Relaxed surfaces of BeB2O4 (R-3)

Miller indices refer to the conventional cell with roughly a = 11.6 Å, c = 7.7 Å. A slab's termination, or an adsorbate's site, needn't be the most stable one. Unless it was free, the lattice is the bulk crystal's, which may come from another functional.

A (11-20) slab (24 B, 12 Be and 48 O atoms), relaxed in r2SCAN:
84
Lattice="7.1743 0 0 2.7182 7.1495 0 0 0 23.9541" pbc="T T F"
O 0.926 0.193 7.116
O 2.009 2.807 7.118
B 1.688 4.147 7.137
O 5.221 4.149 7.093
O 2.701 5.126 7.119
B 2.548 6.533 7.141
Be 0.845 1.741 7.239
O 7.583 4.545 7.211
O 5.933 6.626 7.153
O 8.487 7.075 7.22
O 4.244 1.796 7.265
O 6.609 2.241 7.408
B 6.327 3.702 7.67
Be 7.22 6.106 7.66
B 5.449 1.352 7.759
Be 4.143 4.572 8.015
B 4.973 6.962 7.988
B 3.209 2.202 8.066
O 2.454 1.128 8.76
O 3.503 3.351 8.948
O 4.408 5.912 8.883
O 5.456 1.225 9.246
O 6.41 3.804 9.205
O 7.36 6.075 9.352
B 5.026 0.129 10.135
Be 5.901 2.537 10.096
B 6.783 4.922 10.077
B 4.328 5.855 10.338
Be 2.492 1.11 10.399
B 3.405 3.489 10.429
O 3.236 4.917 10.723
O 1.342 0.074 10.824
O 2.272 2.655 10.893
O 5.612 5.371 10.884
O 3.899 0.562 10.998
O 7.144 2.048 11.018
O 4.658 3 11.047
O 7.831 4.423 11.022
O 8.879 6.954 11.017
B 7.305 0.629 11.439
B 8.131 3.048 11.469
Be 9.052 5.417 11.463
B 3.99 0.527 12.485
B 4.816 2.946 12.515
Be 5.786 5.307 12.491
O 0.288 0.574 12.908
O 4.976 1.527 12.936
O 5.96 3.77 12.937
O 7.008 6.301 12.932
O 8.221 3.013 12.956
O 2.674 0.92 13.061
O 3.604 3.501 13.13
O 2.053 5.353 13.07
O 4.428 5.807 13.231
B 1.541 0.086 13.525
Be 2.454 2.465 13.555
B 3.336 4.869 13.616
B 7.094 3.446 13.819
Be 6.22 1.037 13.858
B 8.055 5.802 13.878
O 7.479 4.649 14.603
O 6.665 2.35 14.708
O 8.428 6.92 14.749
O 1.443 0.224 15.006
O 3.257 4.812 15.072
O 2.492 2.447 15.194
B 1.737 1.373 15.888
Be 3.521 6.152 15.939
B 2.692 3.762 15.966
B 6.672 2.223 16.195
Be 7.619 4.619 16.294
B 8.512 7.022 16.284
O 5.512 1.334 16.547
O 0.702 1.779 16.689
Be 4.101 1.834 16.715
O 6.352 3.649 16.734
O 7.256 6.179 16.743
O 2.937 0.767 16.836
O 4.021 3.382 16.838
O 1.731 4.098 16.801
B 5.117 4.192 16.813
O 4.964 5.598 16.835
B 5.976 6.578 16.817
O 9.618 6.575 16.861

A (10-11) slab (24 B, 12 Be and 48 O atoms), relaxed in r2SCAN:
84
Lattice="7.1743 0 0 -2.2281 6.8196 0 0 0 26.0838" pbc="T T F"
O 0.073 6.271 6.87
O 1.304 2.124 6.952
Be 1.341 0.605 7.099
B 1.041 5.637 7.506
B 0.523 2.921 7.652
O 5.139 4.656 7.826
O 4.018 2.313 7.963
O 0.897 4.256 7.998
O 2.182 6.203 8.012
O 0.152 0.181 8.183
O -0.598 2.42 8.351
Be 5.131 3.254 8.409
B -1.747 5.675 8.558
B 3.179 2.075 8.913
B 6.721 1.154 9.115
B 2.094 6.739 9.295
O 2.984 0.767 9.397
Be 1.435 4.2 9.626
O 5.458 0.741 9.775
O 2.671 3.153 9.754
O -1.028 5.637 9.788
O 0.531 1.329 10.234
O 4.991 3.582 10.208
Be 1.749 0.261 10.334
O 1.894 5.626 10.285
O 0.19 3.659 10.527
B -1.074 4.409 10.658
B 3.694 3.334 10.834
B 0.359 2.374 11.252
Be 5.18 1.203 11.379
O 3.773 2.021 11.535
B 2.305 5.463 11.693
O 3.371 4.424 11.758
O 2.227 0.195 11.87
O -1.212 4.925 12.03
O 6.332 2.103 12.056
O 1.51 2.439 12.176
O 2.873 6.684 12.294
B 2.648 1.52 12.352
O 1.148 5.011 12.494
B -0.125 5.749 12.613
Be 4.603 4.571 12.825
Be 1.324 3.6 13.259
B 6.052 2.422 13.471
O 4.778 3.16 13.59
B 3.279 6.651 13.732
O 3.054 1.487 13.79
O 4.416 5.732 13.908
O -0.406 6.068 14.028
O -0.036 3.246 14.053
O 5.928 1.156 14.214
O 2.555 3.747 14.325
B 3.621 2.708 14.391
O 2.153 6.15 14.548
Be 2.974 0.149 14.705
B -1.607 5.797 14.832
B 2.232 4.837 15.249
B -0.174 3.762 15.426
O -1.438 4.512 15.557
Be 6.405 1.09 15.75
O 4.032 2.545 15.799
O 0.45 0.022 15.85
O 0.935 4.589 15.876
O 2.697 0.61 16.308
O -0.22 2.534 16.296
O 3.255 5.018 16.33
Be 4.492 3.971 16.457
O 5.17 0.585 16.687
B 3.832 1.432 16.788
B 1.433 0.198 16.969
B 2.748 6.096 17.171
B 0.499 2.496 17.526
Be 0.796 4.917 17.675
O -0.65 5.751 17.733
O 0.828 1.17 17.9
O 3.744 1.968 18.072
O 5.029 3.915 18.086
O 1.908 5.858 18.12
O 0.787 3.515 18.258
B 5.403 5.25 18.432
B 4.886 2.534 18.578
Be 6.813 0.746 18.985
O 4.622 6.047 19.132
O 5.854 1.9 19.214

A (13-41) slab (48 B, 24 Be and 96 O atoms), relaxed in r2SCAN:
168
Lattice="8.4245 0 0 3.3775 13.491 0 0 0 24.2619" pbc="T T F"
O 5.939 11.46 6.663
O 3.079 5.709 7.156
O 7.753 0.768 7.297
O 9.167 5.286 7.259
O 5.438 0.24 7.39
B 5.444 12.465 7.353
O 7.485 9.232 7.544
O 2.536 0.236 7.552
B 8.037 4.588 7.649
O 6.977 5.433 7.585
Be 8.185 6.549 7.613
Be 6.53 10.427 7.627
B 6.528 1.053 7.706
O 3.451 7.939 7.832
O 4.654 3.713 7.932
B 2.097 5.11 7.923
B 3.751 6.665 7.867
B 8.817 12.487 7.902
O 10.095 11.834 8.01
O 8.127 3.355 8.233
O 2.269 3.654 8.206
O 4.281 12.174 8.206
Be 11.418 13.066 8.239
Be 1.116 2.691 8.422
Be 5.552 4.825 8.407
O 7.744 11.89 8.489
O 8.826 7.539 8.594
B 3.661 3.249 8.715
B 8.101 8.875 8.697
B 10.263 10.608 8.663
O 6.257 1.942 8.775
O 4.746 6.181 8.817
B 2.617 0.744 8.88
O 3.126 10.204 8.925
O 3.648 1.767 9.013
O 5.554 10.32 9.03
O 1.276 1.396 9.236
Be 3.416 8.604 9.195
O 9.208 9.912 9.178
B 4.322 11.088 9.17
O 1.962 5.792 9.296
B 7.128 2.946 9.359
O 6.432 4.148 9.707
B 9.697 7.026 9.722
O 7.724 0.078 9.814
Be 5.01 1.42 9.752
B 7.536 12.412 9.843
O 7.212 8.718 9.89
O 6.276 13.163 9.927
O 4.846 8.272 10.005
B 4.951 6.813 10.145
B 5.883 9.316 10.056
O 8.694 13.345 10.064
O 3.667 3.856 10.199
O 2.197 8.076 10.179
B 8.67 1.119 10.271
O 7.942 2.396 10.455
Be 2.841 5.192 10.527
O 4.153 11.627 10.541
O 6.264 6.362 10.65
Be 9.007 10.498 10.735
B 9.997 13.094 10.694
O 8.806 6.691 10.844
O 7.645 11.325 10.828
Be 7.405 7.487 10.946
O 10.196 11.627 10.935
B 6.466 4.921 10.955
O 3.874 6.35 11.059
Be 5.175 12.785 11.069
O 5.105 2.119 11.209
B 4.389 3.415 11.375
O 5.807 9.93 11.417
O 0.942 0.641 11.477
B 10.554 8.655 11.549
B 3.083 11.187 11.473
O 7.778 4.686 11.59
O 1.757 4.872 11.716
O 3.168 9.731 11.668
O 5.385 4.433 11.82
B 8.895 5.611 11.84
O 9.231 9.284 11.765
Be 8.018 3.139 11.921
B 6.737 10.94 11.921
O 6.65 0.34 11.951
B 5.899 1.56 12.341
Be 4.619 9.361 12.341
O 5.987 12.16 12.311
B 3.742 6.889 12.422
O 7.252 8.067 12.441
O 3.405 3.216 12.497
O 2.455 7.628 12.546
O 1.044 2.769 12.594
B 2.083 3.846 12.713
O 4.859 7.815 12.672
B 1.129 1.313 12.789
O 6.829 2.571 12.845
O 3.27 11.859 12.785
B 8.248 9.085 12.887
O 7.532 10.381 13.053
O 8.762 6.15 13.203
Be 10.839 13.206 13.193
O 2.441 0.873 13.327
Be 5.232 5.013 13.315
B 6.171 7.58 13.307
O 4.992 1.175 13.433
O 3.831 5.809 13.418
Be 3.63 2.003 13.527
O 6.373 6.138 13.612
B 6.018 12.897 13.568
O 8.484 0.873 13.721
Be 9.796 7.308 13.734
O 4.694 10.104 13.807
B 3.967 11.381 13.991
O 2.016 4.425 14.083
B 7.686 5.687 14.117
O 8.97 8.645 14.063
B 6.754 3.184 14.206
O 7.321 12.646 14.198
O 7.791 4.229 14.257
O 9.738 12.828 14.335
B 5.101 0.088 14.419
O 5.425 3.782 14.372
O 4.913 12.422 14.448
B 2.94 5.474 14.54
Be 7.627 11.08 14.51
O 6.205 8.352 14.555
B 5.509 9.554 14.903
O 2.25 6.708 14.966
O 2.936 11.104 15.026
B 8.315 1.412 15.092
O 3.429 2.588 15.083
Be 9.221 3.896 15.067
O 7.083 2.18 15.232
O 8.988 10.733 15.249
O 1.086 2.296 15.336
O 7.891 6.319 15.445
B 10.02 11.757 15.382
B 8.976 9.251 15.547
O 6.38 10.558 15.487
B 2.373 1.893 15.599
B 4.536 3.625 15.565
O 3.811 4.962 15.668
O 4.893 0.61 15.772
Be 3.096 9.81 15.84
Be 7.085 7.676 15.855
O 4.51 9.145 16.029
Be 4.597 12.926 16.023
O 8.355 0.326 16.056
O 10.368 8.846 16.056
O 2.542 0.666 16.251
B 2.115 7.39 16.339
O 7.983 8.787 16.33
B 3.82 0.013 16.36
O 9.186 4.561 16.43
B 8.885 5.836 16.394
Be 6.107 2.073 16.635
Be 4.452 5.951 16.649
B 4.599 7.912 16.613
B 6.109 11.447 16.556
O 5.151 3.268 16.718
O 5.659 7.067 16.677
O 10.1 12.265 16.71
B 7.193 0.035 16.909
O 7.199 12.26 16.872
O 3.47 7.214 17.003
O 4.884 11.732 16.965
O 9.557 6.791 17.106
O 6.698 1.041 17.599

A (21-31) slab (48 B, 24 Be and 96 O atoms), relaxed in r2SCAN:
168
Lattice="7.1743 0 0 0.4901 12.1958 0 0 0 28.8866" pbc="T T F"
O 0.885 7.359 6.676
B 0.71 6.187 7.221
O 1.742 5.251 7.441
O 4.11 5.698 7.396
Be 1.688 8.228 7.678
O 2.081 9.683 7.731
O 6.668 5.79 7.835
Be 5.261 6.481 7.798
Be 1.515 3.757 7.898
O 2.338 2.531 8.051
B 2.998 5.789 8.16
O 2.691 7.235 8.564
O 5.053 7.806 8.721
O 0.173 3.783 8.825
B 2.659 10.21 8.797
B 3.32 2.288 8.916
O 4.462 3.058 9.008
O 7.372 8.001 9.146
O 2.935 11.527 9.054
B 6.78 5.094 9.163
B 6.138 8.546 9.174
B 3.63 7.862 9.435
O 3.033 4.937 9.453
O 0.168 1.567 9.72
O 3.411 9.273 9.691
O 5.908 9.837 9.691
B 0.495 2.808 9.81
B 4.305 4.187 9.816
O 5.478 5.138 9.852
O 3.173 1.401 10.036
O 0.573 5.81 10.037
O 1.038 10.129 10.191
B 7.007 10.613 10.214
B 3.233 12.176 10.262
B 0.424 7.227 10.377
Be 1.848 4.931 10.576
Be 4.501 9.963 10.627
O 3.789 7.095 10.701
O 1.243 3.403 10.864
O 6.708 11.803 10.859
Be 0.269 0.713 10.985
Be 5.18 6.295 11.038
O 4.383 11.504 10.968
O 1.533 7.754 11.149
O 6.33 7.432 11.171
O 4.112 3.703 11.262
O 2.138 12.145 11.3
Be 3.66 2.127 11.418
Be 1.357 9.319 11.483
B 2.684 7.046 11.71
B 5.514 12.034 11.707
O 2.288 5.651 11.947
O 4.912 1.277 12.002
O 4.777 9.106 11.965
B 1.182 2.788 12.238
O 7.235 1.836 12.258
B 6.043 8.399 12.266
O 2.566 9.982 12.342
O 7.136 9.391 12.401
O 2.434 2.073 12.517
O 5.101 5.595 12.486
B 4.535 4.229 12.564
B 2.247 11.42 12.576
B 5.908 1.931 12.884
B 3.622 9.1 12.9
O 3.095 7.728 12.967
O 5.719 11.268 12.961
O 5.603 3.356 13.131
O 1.025 3.931 13.144
B 2.121 4.93 13.231
B 6.966 10.537 13.314
O 0.931 11.472 13.3
O 3.389 4.232 13.506
O 5.902 7.669 13.514
O 3.236 12.07 13.466
B 2.586 1.317 13.781
B 5.507 6.272 13.755
Be 6.827 4.017 14.003
Be 4.495 11.21 14.018
O 5.98 1.195 14.17
O 4.045 9.641 14.203
O 6.653 5.575 14.344
O 1.831 5.92 14.281
Be 3.008 7.001 14.428
Be 0.2 0.419 14.458
O 3.73 1.846 14.543
O 1.378 1.501 14.606
O 4.402 6.226 14.717
O 6.828 9.975 14.683
Be 3.556 3.403 14.884
Be 6.378 8.406 14.869
B 4.875 1.149 15.131
B 0.622 6.104 15.105
O 6.994 3.189 15.381
O 0.463 7.546 15.42
O 4.971 11.947 15.372
O 2.768 8.144 15.587
B 3.907 9.079 15.572
B 1.087 2.49 15.656
O 2.183 3.489 15.742
O 4.779 4.064 15.756
O 5.153 8.348 15.925
O 0.603 11.888 15.92
B 4.475 5.489 16.003
B 7.251 10.516 15.987
B 5.847 3.192 16.322
B 1.451 8.196 16.311
O 5.282 1.826 16.401
O 0.775 5.347 16.37
O 1.132 9.634 16.545
O 3.737 10.225 16.486
B 2.026 4.632 16.648
O 3.148 5.584 16.629
B 4.829 11.217 16.62
O 0.92 1.769 16.94
O 5.471 6.144 16.884
O 6.096 10.51 16.922
B 0.524 0.375 17.177
B 5.359 7.582 17.18
Be 2.342 10.297 17.404
Be 6.722 5.294 17.468
O 6.27 3.717 17.625
O 1.56 7.471 17.587
O 2.165 11.863 17.738
O 4.543 12.184 17.715
Be 5.203 1.126 17.849
Be 2.939 6.707 17.902
O 6.489 8.112 17.919
O 1.965 4.018 18.023
O 4.165 7.813 18.028
O 6.594 0.325 18.186
Be 1.36 2.489 18.311
Be 6.372 9.653 18.26
B 2.784 0.193 18.51
B 0.465 7.44 18.624
B 3.866 9.003 18.673
O 2.661 9.487 18.695
O 2.635 1.61 18.85
O 7.21 6.019 18.851
O 4.905 2.282 19.035
B 6.078 3.233 19.071
B 2.713 4.613 19.077
O 3.041 5.853 19.167
O 4.965 9.779 19.196
O 7.462 10.343 19.196
O 0.175 2.484 19.434
B 7.243 11.754 19.451
B 3.602 2.326 19.723
B 4.735 11.07 19.713
O 3.501 11.615 19.74
O 0.764 8.089 19.833
O 5.921 4.362 19.879
B 7.063 5.132 19.971
O 3.035 3.638 20.061
B 1.04 9.406 20.09
O 5.819 11.81 20.166
O 0.517 0.185 20.323
B 0.21 1.631 20.727
O 0.871 4.89 20.836
Be 1.693 3.663 20.989
Be 5.122 0.939 21.089
O 3.715 1.63 21.051
O 1.617 9.934 21.156
Be 2.01 11.388 21.208
O 1.466 2.17 21.446
O 6.273 1.722 21.491
B 2.499 1.233 21.666
O 2.323 0.061 22.21
